Relaxed surfaces of Zr7Te6C3 (P-31m)

Miller indices refer to the conventional cell with roughly a = 6.4 Å, c = 10.3 Å. A slab's termination, or an adsorbate's site, needn't be the most stable one. Unless it was free, the lattice is the bulk crystal's, which may come from another functional.

A (0001) slab (6 C, 12 Te and 14 Zr atoms), relaxed in RPBE:
32
Lattice="6.3393 0 0 0 10.9801 0 0 0 25.2248" pbc="T T F"
Zr 6.228 0 8.127
Te 2.308 0 9.205
Te 5.199 2.123 9.29
Te 2.1 3.736 9.345
Te 2.1 7.244 9.345
Te 5.199 8.857 9.29
Te 5.271 5.49 9.364
Zr 4.274 0 11.365
Zr 1.096 1.881 11.363
Zr 1.096 9.099 11.363
Zr 4.173 3.736 11.476
Zr 1.041 5.49 11.469
Zr 4.173 7.244 11.476
C 0.007 0 12.524
C 3.152 1.83 12.574
C 3.152 9.15 12.574
C 0.017 3.66 12.651
C 3.163 5.49 12.701
C 0.017 7.32 12.651
Zr 5.336 1.754 13.749
Zr 5.336 9.226 13.749
Zr 2.129 0 13.756
Zr 2.073 3.609 13.862
Zr 5.235 5.49 13.86
Zr 2.073 7.371 13.862
Te 4.238 0 15.861
Te 1.07 1.754 15.88
Te 4.31 3.367 15.934
Te 4.31 7.613 15.934
Te 1.07 9.226 15.88
Te 0.862 5.49 16.02
Zr 3.281 5.49 17.098

A (0001) slab with CO added as an adsorbate (7 C, 1 O, 12 Te and 14 Zr atoms), relaxed in RPBE with the first 25 atoms held:
34
Lattice="6.3393 0 0 0 10.9801 0 0 0 25.2248" pbc="T T F"
Zr 6.228 0 6.877
Te 2.308 0 7.955
Te 5.199 2.123 8.04
Te 5.199 8.857 8.04
Te 2.1 3.736 8.095
Te 5.271 5.49 8.114
Te 2.1 7.244 8.095
Zr 4.274 0 10.115
Zr 1.096 1.881 10.113
Zr 1.096 9.099 10.113
Zr 4.173 3.736 10.226
Zr 1.041 5.49 10.219
Zr 4.173 7.244 10.226
C 0.007 0 11.274
C 3.152 1.83 11.324
C 3.152 9.15 11.324
C 0.017 3.66 11.401
C 0.017 7.32 11.401
C 3.163 5.49 11.451
Zr 2.129 0 12.506
Zr 5.336 1.754 12.499
Zr 5.336 9.226 12.499
Zr 2.073 3.609 12.612
Zr 5.235 5.49 12.61
Zr 2.073 7.371 12.612
Te 4.241 0 14.613
Te 1.065 1.745 14.628
Te 1.065 9.235 14.628
Te 4.304 3.375 14.673
Te 0.867 5.49 14.745
Te 4.305 7.607 14.672
Zr 3.276 5.492 15.942
C 3.365 5.494 18.209
O 3.397 5.495 19.368
